Relaxed structures: P3121 BaZnO2(10-10) on R-3m Al4C3(0001)

1 cell of BaZnO2(10-10) on 4 of Al4C3(0001), with [1-210] along [10-10]; the film is strained by −0.6% and −1.6% in the plane and +1.4% along its normal. The learned potential PET-MAD placed the film on the substrate, for up to three pairs of terminations. DFT then relaxed up to 6 Å on each side of the interface, with the rest of the substrate held and the rest of the film rigid, and the same atoms of each slab alone.

The interface (48 Al, 12 Ba, 36 C, 24 O and 12 Zn atoms), relaxed in r2SCAN+rVV10:
132
Lattice="0 5.7685 0 -6.6608 0 0 0 0 57.6" pbc="T T F"
Al -3.332 1.918 6.536
Al -0.002 1.918 6.536
Al -4.997 4.802 6.536
Al -1.667 4.802 6.536
C -4.997 2.879 6.773
C -1.667 2.879 6.773
C -3.332 5.763 6.773
C -0.002 5.763 6.773
Al -4.994 2.881 8.714
Al -1.663 2.881 8.714
Al -6.659 5.765 8.714
Al -3.329 5.765 8.714
C -3.33 1.919 9.721
C 0 1.919 9.721
C -4.996 4.804 9.721
C -1.665 4.804 9.721
Al -4.994 0.957 10.703
Al -1.664 0.957 10.703
Al -6.66 3.841 10.703
Al -3.329 3.841 10.703
C -4.996 0.961 12.612
C -1.665 0.961 12.612
C -3.33 3.846 12.612
C 0 3.846 12.612
Al -3.33 1.923 12.949
Al 0 1.923 12.949
Al -4.996 4.807 12.949
Al -1.665 4.807 12.949
Al -4.996 0.961 14.768
Al -1.665 0.961 14.768
Al -3.33 3.846 14.768
Al 0 3.846 14.768
C -3.33 1.923 15.105
C 0 1.923 15.105
C -4.996 4.807 15.105
C -1.665 4.807 15.105
Al -3.33 1.923 17.017
Al 0 1.923 17.017
Al -4.996 4.807 17.017
Al -1.665 4.807 17.017
C -4.996 0.961 18.008
C -1.665 0.961 18.008
C -3.33 3.846 18.008
C 0 3.846 18.008
Al -3.33 0 18.999
Al 0 0 18.999
Al -4.996 2.884 18.999
Al -1.665 2.884 18.999
C -3.33 0 20.911
C 0 0 20.911
C -4.996 2.884 20.911
C -1.665 2.884 20.911
Al -4.996 0.961 21.249
Al -1.665 0.961 21.249
Al -3.33 3.846 21.249
Al 0 3.846 21.249
Al -3.33 0 23.067
Al 0 0 23.067
Al -4.996 2.884 23.067
Al -1.665 2.884 23.067
C -4.996 0.961 23.404
C -1.665 0.961 23.404
C -3.33 3.846 23.404
C 0 3.846 23.404
Al -1.656 0.926 25.313
Al -4.999 0.988 25.318
Al -0.011 3.833 25.318
Al -3.33 3.867 25.317
C -0.024 0.001 26.316
C -5 2.891 26.31
C -1.647 2.885 26.299
C -3.328 5.768 26.296
Al -3.261 1.933 27.26
Al -0.042 1.904 27.328
Al -5.034 4.849 27.271
Al -1.664 4.759 27.368
C -6.641 1.92 29.24
C -3.299 1.919 29.164
Al -4.935 2.886 29.223
C -5.012 4.803 29.193
Al -3.366 0.026 29.343
C -1.725 4.781 29.303
Al -0.026 5.71 29.662
Al -1.705 2.848 29.8
Zn -6.31 1.954 31.25
O -0.104 0.062 31.499
O -1.417 2.927 31.633
Zn -1.741 4.861 31.704
Ba -4.833 4.514 32.373
O -5.185 2.138 32.77
O -2.687 5.57 33.245
Zn -4.069 1.19 33.98
Ba -0.803 1.51 34.006
O -5.393 5.61 34.696
O -3.195 1.919 35.513
Ba -2.935 4.542 35.777
Zn -6.265 4.71 36.129
O -0.461 3.016 36.17
O -0.992 0.126 36.982
Zn -1.831 1.834 37.006
Ba -5.157 1.646 37.35
O -4.867 4.783 37.581
O -2.656 2.688 38.502
Zn -4.052 4.009 39.134
Ba -0.731 4.438 39.137
O -5.447 2.693 39.77
O -3.212 4.779 40.676
Ba -2.93 1.64 40.913
O -0.472 0.138 41.293
Zn -6.268 1.838 41.271
O -0.992 3.011 42.132
Zn -1.831 4.718 42.155
Ba -5.157 4.53 42.5
O -4.867 1.899 42.731
O -2.656 5.573 43.652
Zn -4.052 1.125 44.284
Ba -0.731 1.554 44.286
O -5.447 5.578 44.919
O -3.196 1.89 45.817
Ba -2.92 4.523 46.059
Zn -6.256 4.724 46.429
O -0.465 3.014 46.468
O -0.971 0.104 47.311
Zn -1.827 1.801 47.302
Ba -5.155 1.666 47.65
O -4.854 4.789 47.847
O -2.613 2.636 48.832
Zn -4.048 4.077 49.447
Ba -0.725 4.341 49.442
O -5.351 2.699 50.067
O -2.936 5.074 50.611
Ba -3.352 1.626 51.072

The strained slab of P3121 BaZnO2(10-10) alone (12 Ba, 24 O and 12 Zn atoms), relaxed in r2SCAN+rVV10:
48
Lattice="0 5.7685 0 -6.6608 0 0 0 0 33.6" pbc="T T F"
O -0.151 5.746 6.742
Zn -6.585 1.749 7.084
Zn -1.486 4.89 7.735
O -0.967 3.1 7.817
Ba -4.918 4.483 7.939
O -5.054 1.988 8.335
O -2.666 5.547 9.043
Zn -4.033 1.154 9.682
Ba -0.725 1.566 9.908
O -5.404 5.511 10.368
O -3.212 1.868 11.283
Ba -2.955 4.528 11.515
Zn -6.258 4.726 11.89
O -0.461 3.031 12
O -0.995 0.123 12.761
Zn -1.835 1.831 12.785
Ba -5.16 1.643 13.13
O -4.871 4.78 13.361
O -2.659 2.686 14.282
Zn -4.055 4.007 14.914
Ba -0.734 4.436 14.916
O -5.45 2.691 15.549
O -3.215 4.776 16.456
Ba -2.933 1.637 16.693
O -0.475 0.135 17.073
Zn -6.271 1.836 17.051
O -0.995 3.008 17.911
Zn -1.835 4.715 17.935
Ba -5.16 4.528 18.28
O -4.871 1.896 18.511
O -2.659 5.57 19.431
Zn -4.055 1.122 20.064
Ba -0.734 1.551 20.066
O -5.45 5.575 20.699
O -3.2 1.887 21.596
Ba -2.924 4.521 21.839
O -0.468 3.011 22.248
Zn -6.26 4.721 22.209
O -0.974 0.101 23.091
Zn -1.83 1.799 23.082
Ba -5.159 1.663 23.43
O -4.857 4.786 23.627
O -2.616 2.634 24.611
Zn -4.051 4.075 25.226
Ba -0.728 4.339 25.221
O -5.354 2.696 25.847
O -2.939 5.071 26.391
Ba -3.356 1.624 26.852

The interface (48 Al, 12 Ba, 36 C, 24 O and 12 Zn atoms), relaxed in r2SCAN+rVV10:
132
Lattice="0 5.7685 0 -6.6608 0 0 0 0 57.6" pbc="T T F"
Al -3.332 1.918 6.818
Al -0.002 1.918 6.818
Al -4.997 4.802 6.818
Al -1.667 4.802 6.818
C -4.997 2.879 7.054
C -1.667 2.879 7.054
C -3.332 5.763 7.054
C -0.002 5.763 7.054
Al -4.994 2.881 8.996
Al -1.663 2.881 8.996
Al -6.659 5.765 8.996
Al -3.329 5.765 8.996
C -3.33 1.919 10.003
C 0 1.919 10.003
C -4.996 4.804 10.003
C -1.665 4.804 10.003
Al -4.994 0.957 10.984
Al -1.664 0.957 10.984
Al -6.66 3.841 10.984
Al -3.329 3.841 10.984
C -4.996 0.961 12.893
C -1.665 0.961 12.893
C -3.33 3.846 12.893
C 0 3.846 12.893
Al -3.33 1.923 13.231
Al 0 1.923 13.231
Al -4.996 4.807 13.231
Al -1.665 4.807 13.231
Al -4.996 0.961 15.049
Al -1.665 0.961 15.049
Al -3.33 3.846 15.049
Al 0 3.846 15.049
C -3.33 1.923 15.386
C 0 1.923 15.386
C -4.996 4.807 15.386
C -1.665 4.807 15.386
Al -3.33 1.923 17.299
Al 0 1.923 17.299
Al -4.996 4.807 17.299
Al -1.665 4.807 17.299
C -4.996 0.961 18.29
C -1.665 0.961 18.29
C -3.33 3.846 18.29
C 0 3.846 18.29
Al -3.33 0 19.281
Al 0 0 19.281
Al -4.996 2.884 19.281
Al -1.665 2.884 19.281
C -3.33 0 21.193
C 0 0 21.193
C -4.996 2.884 21.193
C -1.665 2.884 21.193
Al -4.996 0.961 21.53
Al -1.665 0.961 21.53
Al -3.33 3.846 21.53
Al 0 3.846 21.53
Al -3.33 0 23.349
Al 0 0 23.349
Al -4.996 2.884 23.349
Al -1.665 2.884 23.349
C -4.996 0.961 23.686
C -1.665 0.961 23.686
C -3.33 3.846 23.686
C 0 3.846 23.686
Al -5.013 0.972 25.616
Al -1.651 0.953 25.613
Al -0.002 3.801 25.58
Al -3.326 3.885 25.588
C -0.007 0.002 26.592
C -5.021 2.879 26.575
C -1.638 2.881 26.566
C -3.325 5.759 26.619
Al -5.057 4.756 27.534
Al -3.314 2.05 27.573
Al -1.599 4.728 27.564
Al -0.024 1.946 27.703
Al -3.322 0.011 29.293
C -4.986 4.825 29.439
C -3.303 1.934 29.459
C -1.676 4.795 29.489
C -0.025 1.924 29.661
Al -0.004 5.72 29.658
Al -4.923 2.94 29.995
Al -1.732 2.943 30.133
Zn -6.596 1.663 31.746
O -4.931 2.799 31.777
Ba -3.451 0.796 32.144
O -1.626 2.812 32.118
O -6.187 0.681 33.38
Zn -2.471 3.488 33.805
Ba -5.82 3.846 33.754
O -3.393 5.108 34.263
O -3.742 2.25 34.746
Zn -4.787 0.693 34.895
Ba -1.417 0.809 35.268
O -1.154 3.396 35.41
O -5.611 5.527 36.328
Ba -3.647 3.744 36.949
Zn -0.307 4.173 36.947
O -1.702 5.489 37.582
O -6.128 3.404 38.489
Ba -5.846 0.774 38.726
Zn -2.523 0.576 39.084
O -3.388 2.276 39.106
O -3.908 5.172 39.944
Zn -4.748 3.464 39.968
Ba -1.412 3.652 40.313
O -1.123 0.515 40.543
O -5.572 2.61 41.464
Ba -3.647 0.86 42.099
Zn -0.307 1.289 42.097
O -1.702 2.605 42.732
O -6.128 0.519 43.639
Ba -5.846 3.658 43.875
Zn -2.523 3.46 44.233
O -3.388 5.16 44.256
Zn -4.748 0.58 45.118
O -3.908 2.288 45.094
Ba -1.412 0.768 45.463
O -1.123 3.4 45.693
O -5.58 5.413 46.58
Ba -3.54 3.818 47.13
Zn -0.363 4.234 47.277
O -1.756 5.579 47.841
O -6.477 3.438 48.98
Ba -5.953 0.788 49.092
O -3.549 2.319 49.293
Zn -2.556 0.674 49.501
Zn -4.82 3.632 49.824
O -3.897 5.151 50.192
O -1.104 0.647 50.734
Ba -1.683 3.766 50.784

The strained slab of P3121 BaZnO2(10-10) alone (12 Ba, 24 O and 12 Zn atoms), relaxed in r2SCAN+rVV10:
48
Lattice="0 5.7685 0 -6.6608 0 0 0 0 33.6" pbc="T T F"
O -5.442 2.519 7.082
Ba -3.827 0.746 7.428
Zn -0.275 1.657 7.713
O -1.96 2.182 8.27
O -6.139 0.472 9.072
Ba -5.764 3.707 9.413
O -3.405 5.1 9.634
Zn -2.536 3.392 9.659
Zn -4.758 0.575 10.54
O -3.899 2.25 10.605
Ba -1.455 0.717 10.857
O -1.139 3.382 11.113
O -5.565 5.436 12.017
Ba -3.64 3.72 12.682
Zn -0.3 4.149 12.679
O -1.695 5.465 13.315
O -6.121 3.38 14.221
Ba -5.839 0.75 14.458
Zn -2.516 0.552 14.816
O -3.381 2.252 14.838
Zn -4.74 3.441 15.7
O -3.901 5.148 15.677
Ba -1.405 3.628 16.045
O -1.116 0.492 16.276
O -5.565 2.586 17.197
Ba -3.64 0.836 17.831
Zn -0.3 1.265 17.829
O -1.695 2.581 18.464
O -6.121 0.496 19.371
Ba -5.839 3.634 19.608
Zn -2.516 3.436 19.966
O -3.381 5.137 19.988
Zn -4.74 0.556 20.85
O -3.901 2.264 20.826
Ba -1.405 0.744 21.195
O -1.116 3.376 21.425
O -5.573 5.389 22.312
Ba -3.533 3.794 22.862
Zn -0.356 4.21 23.009
O -1.749 5.555 23.574
O -6.47 3.414 24.712
Ba -5.946 0.765 24.824
O -3.542 2.296 25.025
Zn -2.549 0.651 25.234
Zn -4.813 3.608 25.556
O -3.89 5.127 25.924
O -1.097 0.623 26.466
Ba -1.676 3.742 26.517

The interface (48 Al, 12 Ba, 36 C, 24 O and 12 Zn atoms), relaxed in r2SCAN+rVV10:
132
Lattice="0 5.7685 0 -6.6608 0 0 0 0 60.48" pbc="T T F"
Al -3.332 1.918 7.654
Al -0.002 1.918 7.654
Al -4.997 4.802 7.654
Al -1.667 4.802 7.654
C -4.997 2.879 7.891
C -1.667 2.879 7.891
C -3.332 5.763 7.891
C -0.002 5.763 7.891
Al -4.994 2.881 9.832
Al -1.663 2.881 9.832
Al -6.659 5.765 9.832
Al -3.329 5.765 9.832
C -3.33 1.919 10.839
C 0 1.919 10.839
C -4.996 4.804 10.839
C -1.665 4.804 10.839
Al -4.994 0.957 11.821
Al -1.664 0.957 11.821
Al -6.66 3.841 11.821
Al -3.329 3.841 11.821
C -4.996 0.961 13.73
C -1.665 0.961 13.73
C -3.33 3.846 13.73
C 0 3.846 13.73
Al -3.33 1.923 14.067
Al 0 1.923 14.067
Al -4.996 4.807 14.067
Al -1.665 4.807 14.067
Al -4.996 0.961 15.886
Al -1.665 0.961 15.886
Al -3.33 3.846 15.886
Al 0 3.846 15.886
C -3.33 1.923 16.223
C 0 1.923 16.223
C -4.996 4.807 16.223
C -1.665 4.807 16.223
Al -3.33 1.923 18.135
Al 0 1.923 18.135
Al -4.996 4.807 18.135
Al -1.665 4.807 18.135
C -4.996 0.961 19.126
C -1.665 0.961 19.126
C -3.33 3.846 19.126
C 0 3.846 19.126
Al -3.33 0 20.117
Al 0 0 20.117
Al -4.996 2.884 20.117
Al -1.665 2.884 20.117
C -3.33 0 22.029
C 0 0 22.029
C -4.996 2.884 22.029
C -1.665 2.884 22.029
Al -4.996 0.961 22.367
Al -1.665 0.961 22.367
Al -3.33 3.846 22.367
Al 0 3.846 22.367
Al -3.33 0 24.185
Al 0 0 24.185
Al -4.996 2.884 24.185
Al -1.665 2.884 24.185
C -4.996 0.961 24.522
C -1.665 0.961 24.522
C -3.33 3.846 24.522
C 0 3.846 24.522
Al -4.999 0.96 26.428
Al -1.649 0.957 26.425
Al -6.659 3.824 26.44
Al -3.327 3.871 26.446
C -6.658 0 27.416
C -4.996 2.883 27.438
C -1.648 2.885 27.43
C -3.326 5.766 27.415
Al -3.31 1.898 28.349
Al -6.654 1.872 28.441
Al -5.049 4.85 28.459
Al -1.614 4.851 28.459
C -3.301 1.887 30.264
C -6.64 1.955 30.375
Al -4.927 2.877 30.399
Al -1.682 2.892 30.417
C -5.025 4.811 30.403
C -1.645 4.822 30.401
Al -3.34 5.745 30.52
Al -0.005 0.07 31.007
O -0.122 0.064 32.848
Ba -6.466 3.273 33.086
O -4.425 2.058 33.941
Ba -2.516 0.372 34.206
Zn -5.766 0.674 34.375
O -0.599 1.884 35.113
O -5.024 5.536 35.887
Ba -4.678 2.983 36.295
O -2.214 4.58 36.393
Zn -1.4 2.862 36.537
Zn -3.596 5.697 37.314
O -2.746 1.642 37.404
Ba -0.294 0.155 37.708
O -0.041 2.794 38.029
O -4.397 4.905 38.885
Ba -2.473 3.155 39.52
Zn -5.794 3.584 39.517
O -0.527 4.9 40.153
O -4.953 2.815 41.059
Ba -4.671 0.185 41.296
O -2.213 1.687 41.676
Zn -1.349 5.755 41.654
Zn -3.573 2.876 42.538
O -2.733 4.583 42.514
Ba -0.237 3.063 42.883
O -6.609 5.695 43.114
O -4.397 2.021 44.035
Ba -2.473 0.271 44.669
Zn -5.794 0.7 44.667
O -0.527 2.016 45.302
O -4.953 5.699 46.209
Ba -4.671 3.069 46.445
Zn -1.349 2.871 46.804
O -2.213 4.572 46.826
O -2.733 1.699 47.664
Zn -3.585 5.762 47.708
Ba -0.221 0.181 48.086
O -6.629 2.864 48.297
O -4.46 4.988 49.22
Ba -2.461 3.169 49.705
Zn -5.807 3.566 49.909
O -0.515 4.936 50.562
O -4.798 2.735 51.266
Ba -4.927 0.24 51.667
O -2.207 1.624 51.784
Zn -1.696 5.606 51.856
Zn -3.237 2.974 52.513
O -3.031 4.746 52.842

The strained slab of P3121 BaZnO2(10-10) alone (12 Ba, 24 O and 12 Zn atoms), relaxed in r2SCAN+rVV10:
48
Lattice="0 5.7685 0 -6.6608 0 0 0 0 33.6" pbc="T T F"
Ba -6.465 3.069 6.764
O -0.23 5.426 7.17
O -4.468 1.992 7.755
Ba -2.44 0.372 8.405
Zn -5.778 0.604 8.381
O -0.545 2.084 8.983
O -4.978 5.679 9.982
Ba -4.669 3.041 10.173
Zn -1.335 2.912 10.516
O -2.195 4.611 10.515
O -2.702 1.696 11.343
Zn -3.571 5.756 11.4
Ba -0.245 0.182 11.769
O -6.624 2.808 11.995
O -4.38 4.894 12.9
Ba -2.456 3.144 13.535
Zn -5.776 3.573 13.532
O -0.51 4.889 14.168
O -4.936 2.804 15.074
Ba -4.654 0.174 15.311
O -2.196 1.677 15.691
Zn -1.331 5.744 15.669
O -2.716 4.572 16.529
Zn -3.556 2.865 16.553
Ba -0.22 3.052 16.898
O -6.592 5.684 17.129
O -4.38 2.01 18.05
Ba -2.456 0.26 18.684
Zn -5.776 0.689 18.682
O -0.51 2.005 19.317
O -4.936 5.688 20.224
Ba -4.654 3.058 20.46
Zn -1.331 2.86 20.819
O -2.196 4.561 20.841
O -2.716 1.688 21.679
Zn -3.568 5.751 21.723
Ba -0.204 0.17 22.101
O -6.612 2.853 22.312
O -4.443 4.977 23.235
Ba -2.444 3.158 23.72
Zn -5.79 3.556 23.924
O -0.497 4.925 24.577
O -4.781 2.725 25.281
Ba -4.91 0.23 25.682
O -2.19 1.613 25.799
Zn -1.678 5.595 25.871
Zn -3.22 2.963 26.528
O -3.014 4.736 26.857
